Relaxed structures from a DFT study of Mo(C6H6)2 adsorbed on Mo(321)

They can include metastable forms and reference structures, such as a clean host or a free molecule. Learned potentials proposed many of the starting structures, and made any amorphous part.

A slab (C12H12Mo100), relaxed in rev-vdW-DF2 with the first 45 atoms held:
124
Lattice="13.6343 0 0 -5.9991 12.2436 0 0 0 25" pbc="T T F"
Mo 0 0 6
Mo 2.363 1.36 6
Mo 4.727 2.721 6
Mo 7.09 4.081 6
Mo 9.453 5.442 6
Mo -1.818 6.802 6
Mo 0.545 8.162 6
Mo 2.909 9.523 6
Mo 5.272 10.883 6
Mo 9.271 0.291 6.841
Mo 11.635 1.652 6.841
Mo 0.364 3.012 6.841
Mo 2.727 4.373 6.841
Mo 5.09 5.733 6.841
Mo 7.453 7.093 6.841
Mo -3.818 8.454 6.841
Mo -1.454 9.814 6.841
Mo 0.909 11.175 6.841
Mo 4.908 0.583 7.683
Mo 7.272 1.943 7.683
Mo 9.635 3.304 7.683
Mo -1.636 4.664 7.683
Mo 0.727 6.025 7.683
Mo 3.09 7.385 7.683
Mo 5.454 8.745 7.683
Mo 7.817 10.106 7.683
Mo -3.454 11.466 7.683
Mo 0.545 0.875 8.525
Mo 2.909 2.235 8.525
Mo 5.272 3.595 8.525
Mo 7.635 4.956 8.525
Mo 9.998 6.316 8.525
Mo -1.272 7.677 8.525
Mo 1.091 9.037 8.525
Mo 3.454 10.397 8.525
Mo 5.817 11.758 8.525
Mo 9.817 1.166 9.366
Mo 12.18 2.526 9.366
Mo 0.909 3.887 9.366
Mo 3.272 5.247 9.366
Mo 5.636 6.608 9.366
Mo 7.999 7.968 9.366
Mo -3.272 9.328 9.366
Mo -0.909 10.689 9.366
Mo 1.454 12.049 9.366
Mo 3.088 0.106 10.217
Mo 5.456 1.476 10.212
Mo 7.825 2.833 10.209
Mo 10.195 4.193 10.179
Mo -1.082 5.55 10.21
Mo 1.281 6.92 10.239
Mo 3.647 8.273 10.224
Mo 6.011 9.64 10.226
Mo -5.274 10.994 10.222
Mo 8.209 5.868 11.05
Mo 12.395 0.431 11.094
Mo 1.106 1.778 11.07
Mo 3.482 3.134 11.059
Mo 5.831 4.506 11.055
Mo -3.065 7.239 11.093
Mo -0.71 8.576 11.062
Mo 1.664 9.934 11.071
Mo 4.039 11.299 11.07
Mo 8.018 0.678 11.886
Mo 10.379 2.071 11.895
Mo -0.906 3.413 11.928
Mo 1.465 4.759 11.866
Mo 3.851 6.148 11.897
Mo 6.226 7.503 11.921
Mo 8.587 8.887 11.932
Mo -2.693 10.254 11.899
Mo -0.342 11.599 11.897
Mo 8.364 3.662 12.647
Mo 5.994 2.328 12.745
Mo 10.721 5.054 12.684
Mo 3.608 0.99 12.776
Mo -0.548 6.388 12.774
Mo 1.824 7.79 12.823
Mo 4.222 9.164 12.783
Mo 6.544 10.524 12.796
Mo -4.724 11.866 12.785
Mo 12.88 1.337 13.512
Mo 1.61 2.625 13.481
Mo 3.985 3.936 13.487
Mo 6.34 5.328 13.501
Mo -0.175 9.384 13.499
Mo 2.195 10.788 13.471
Mo 4.536 12.172 13.499
Mo 8.712 6.674 13.614
Mo -2.51 8.051 13.637
Mo 6.155 0.193 14.215
Mo 8.513 1.472 14.181
Mo 2.053 5.558 14.202
Mo 4.397 6.964 14.244
Mo -4.525 9.724 14.218
Mo -2.186 11.096 14.217
Mo 10.786 3.128 14.301
Mo 6.709 8.265 14.284
Mo -0.359 4.466 14.424
Mo -2.564 5.827 15.245
C 8.021 5.346 15.33
C 0.994 8.495 15.382
H 9.092 3.419 15.53
H 7.017 4.855 15.52
C 9.23 4.537 15.735
C 1.673 7.213 15.672
C -0.433 8.624 15.654
H 1.594 9.36 15.704
C 8.093 6.754 15.754
C 0.872 6.009 16.052
H 7.129 7.165 16.176
C -1.188 7.482 16.185
H -0.705 9.566 16.152
H 2.574 7.362 16.297
C -0.57 6.186 16.389
C 9.341 7.121 16.445
H 9.507 8.187 16.642
H 1.392 5.37 16.783
C 9.918 4.822 16.974
H -1.868 7.808 16.973
H -0.849 5.676 17.321
C 10.012 6.188 17.293
H 10.375 4.043 17.586
H -3.007 6.522 18.132

A slab (C12H12Mo100), relaxed in rev-vdW-DF2 with the first 45 atoms held:
124
Lattice="13.6343 0 0 -5.9991 12.2436 0 0 0 25" pbc="T T F"
Mo 0 0 6
Mo 2.363 1.36 6
Mo 4.727 2.721 6
Mo 7.09 4.081 6
Mo 9.453 5.442 6
Mo -1.818 6.802 6
Mo 0.545 8.162 6
Mo 2.909 9.523 6
Mo 5.272 10.883 6
Mo 9.271 0.291 6.841
Mo 11.635 1.652 6.841
Mo 0.364 3.012 6.841
Mo 2.727 4.373 6.841
Mo 5.09 5.733 6.841
Mo 7.453 7.093 6.841
Mo -3.818 8.454 6.841
Mo -1.454 9.814 6.841
Mo 0.909 11.175 6.841
Mo 4.908 0.583 7.683
Mo 7.272 1.943 7.683
Mo 9.635 3.304 7.683
Mo -1.636 4.664 7.683
Mo 0.727 6.025 7.683
Mo 3.09 7.385 7.683
Mo 5.454 8.745 7.683
Mo 7.817 10.106 7.683
Mo -3.454 11.466 7.683
Mo 0.545 0.875 8.525
Mo 2.909 2.235 8.525
Mo 5.272 3.595 8.525
Mo 7.635 4.956 8.525
Mo 9.998 6.316 8.525
Mo -1.272 7.677 8.525
Mo 1.091 9.037 8.525
Mo 3.454 10.397 8.525
Mo 5.817 11.758 8.525
Mo 9.817 1.166 9.366
Mo 12.18 2.526 9.366
Mo 0.909 3.887 9.366
Mo 3.272 5.247 9.366
Mo 5.636 6.608 9.366
Mo 7.999 7.968 9.366
Mo -3.272 9.328 9.366
Mo -0.909 10.689 9.366
Mo 1.454 12.049 9.366
Mo 3.095 0.116 10.22
Mo 5.463 1.472 10.218
Mo 7.824 2.831 10.214
Mo 10.182 4.201 10.225
Mo -1.088 5.558 10.215
Mo 1.277 6.912 10.211
Mo 3.649 8.273 10.21
Mo 6.006 9.646 10.211
Mo -5.261 10.997 10.219
Mo 4.025 11.289 11.037
Mo 12.397 0.425 11.066
Mo 1.116 1.786 11.06
Mo 3.496 3.141 11.071
Mo 5.856 4.481 11.053
Mo 8.205 5.86 11.097
Mo -3.077 7.224 11.092
Mo -0.702 8.583 11.063
Mo 1.668 9.934 11.065
Mo 8.015 0.686 11.868
Mo 10.344 2.048 11.877
Mo -0.913 3.43 11.935
Mo 1.472 4.792 11.9
Mo 3.848 6.14 11.893
Mo 6.222 7.482 11.884
Mo 8.551 8.901 11.916
Mo -2.692 10.236 11.908
Mo -0.338 11.592 11.904
Mo 4.22 9.153 12.749
Mo 6.542 10.535 12.742
Mo 3.64 0.984 12.771
Mo 6.034 2.322 12.766
Mo 8.346 3.662 12.757
Mo 10.74 5.117 12.836
Mo -0.523 6.426 12.791
Mo 1.837 7.792 12.753
Mo -4.726 11.887 12.787
Mo 12.925 1.263 13.494
Mo 1.6 2.622 13.479
Mo 3.977 3.963 13.46
Mo -2.519 8.088 13.486
Mo -0.208 9.401 13.489
Mo 2.141 10.758 13.452
Mo 4.527 12.173 13.471
Mo 6.356 5.323 13.604
Mo 8.785 6.682 13.652
Mo 6.226 0.176 14.234
Mo 2.014 5.613 14.243
Mo 4.279 6.969 14.22
Mo 6.738 8.309 14.235
Mo -4.536 9.723 14.208
Mo -2.173 11.063 14.23
Mo 10.867 3.019 14.321
Mo -0.314 4.272 14.26
Mo 8.524 1.429 14.454
Mo 8.814 4.549 15.143
C 11.644 1.067 15.638
H 12.62 0.531 15.685
C 10.435 0.213 15.768
C 6.132 6.455 15.753
H 4.594 11.365 15.796
H 5.676 4.269 15.871
C 6.505 4.988 15.935
C 7.224 7.398 16.128
C 11.643 2.38 16.281
H 5.156 6.648 16.273
C 8.562 6.706 16.252
H 9.417 7.374 16.406
C 9.3 0.704 16.512
H -1.06 2.764 16.712
C 10.367 2.954 16.653
C 9.22 2.066 16.837
H 2.572 12.241 16.911
C 7.434 4.697 16.997
H 6.992 8.075 16.971
C 8.523 5.565 17.153
H 10.427 3.841 17.283
H 8.406 2.387 17.48
H 7.253 3.856 17.663
H 9.267 5.426 17.942

A slab (C12H12Mo100), relaxed in rev-vdW-DF2 with the first 45 atoms held:
124
Lattice="13.6343 0 0 -5.9991 12.2436 0 0 0 25" pbc="T T F"
Mo 0 0 6
Mo 2.363 1.36 6
Mo 4.727 2.721 6
Mo 7.09 4.081 6
Mo 9.453 5.442 6
Mo -1.818 6.802 6
Mo 0.545 8.162 6
Mo 2.909 9.523 6
Mo 5.272 10.883 6
Mo 9.271 0.291 6.841
Mo 11.635 1.652 6.841
Mo 0.364 3.012 6.841
Mo 2.727 4.373 6.841
Mo 5.09 5.733 6.841
Mo 7.453 7.093 6.841
Mo -3.818 8.454 6.841
Mo -1.454 9.814 6.841
Mo 0.909 11.175 6.841
Mo 4.908 0.583 7.683
Mo 7.272 1.943 7.683
Mo 9.635 3.304 7.683
Mo -1.636 4.664 7.683
Mo 0.727 6.025 7.683
Mo 3.09 7.385 7.683
Mo 5.454 8.745 7.683
Mo 7.817 10.106 7.683
Mo -3.454 11.466 7.683
Mo 0.545 0.875 8.525
Mo 2.909 2.235 8.525
Mo 5.272 3.595 8.525
Mo 7.635 4.956 8.525
Mo 9.998 6.316 8.525
Mo -1.272 7.677 8.525
Mo 1.091 9.037 8.525
Mo 3.454 10.397 8.525
Mo 5.817 11.758 8.525
Mo 9.817 1.166 9.366
Mo 12.18 2.526 9.366
Mo 0.909 3.887 9.366
Mo 3.272 5.247 9.366
Mo 5.636 6.608 9.366
Mo 7.999 7.968 9.366
Mo -3.272 9.328 9.366
Mo -0.909 10.689 9.366
Mo 1.454 12.049 9.366
Mo 3.08 0.108 10.224
Mo 5.456 1.466 10.224
Mo 7.818 2.831 10.205
Mo 10.192 4.201 10.204
Mo -1.079 5.564 10.211
Mo 1.273 6.916 10.217
Mo 3.643 8.273 10.22
Mo 6.004 9.639 10.22
Mo -5.258 10.999 10.224
Mo 12.389 0.418 11.039
Mo 1.12 1.778 11.08
Mo 3.472 3.133 11.099
Mo 5.834 4.497 11.068
Mo 8.209 5.855 11.06
Mo -3.05 7.232 11.069
Mo -0.696 8.597 11.073
Mo 1.665 9.938 11.07
Mo 4.024 11.307 11.059
Mo 8.01 0.697 11.892
Mo 10.364 2.08 11.875
Mo -0.863 3.447 11.896
Mo 1.505 4.782 11.931
Mo 3.838 6.165 11.898
Mo 6.202 7.496 11.911
Mo 8.553 8.852 11.874
Mo -2.725 10.218 11.916
Mo -0.348 11.568 11.879
Mo 6.527 10.477 12.725
Mo 3.643 0.931 12.754
Mo 6.028 2.325 12.762
Mo 8.375 3.72 12.754
Mo 10.746 5.071 12.759
Mo -0.534 6.449 12.775
Mo 1.822 7.777 12.772
Mo 4.158 9.144 12.773
Mo -4.756 11.848 12.843
Mo 12.789 1.33 13.441
Mo 6.352 5.321 13.479
Mo 8.72 6.716 13.466
Mo -2.539 8.043 13.483
Mo -0.197 9.496 13.491
Mo 2.199 10.784 13.491
Mo 4.511 12.109 13.468
Mo 4.01 3.92 13.572
Mo 1.692 2.518 13.675
Mo 10.884 2.924 14.224
Mo -0.356 4.28 14.21
Mo 2.003 5.589 14.237
Mo 4.342 6.955 14.212
Mo 6.717 8.319 14.21
Mo 6.261 0.25 14.347
Mo 8.582 1.609 14.28
Mo -4.533 9.73 14.271
Mo -2.172 11.153 14.349
C 0.612 0.814 15.12
Mo 4.407 1.78 15.308
C -5.13 11.608 15.325
H 13.128 1.027 15.356
H 6.144 4.497 15.649
H 7.575 11.116 15.668
C 1.402 1.77 15.875
C 6.154 3.421 15.925
C 7.5 2.781 15.959
C -3.878 11.156 15.954
C 7.496 1.395 16.299
H 0.855 2.602 16.333
H 8.307 3.433 16.319
C -2.907 12.223 16.357
C 6.159 0.842 16.646
C 2.589 1.338 16.558
H -3.966 10.37 16.724
H 8.363 0.945 16.805
C 5.279 3.094 17.014
H 0.139 12.035 16.97
H -2.219 11.875 17.137
C 5.271 1.734 17.383
H 2.768 1.815 17.524
H 4.621 3.827 17.487
H 4.688 1.368 18.229
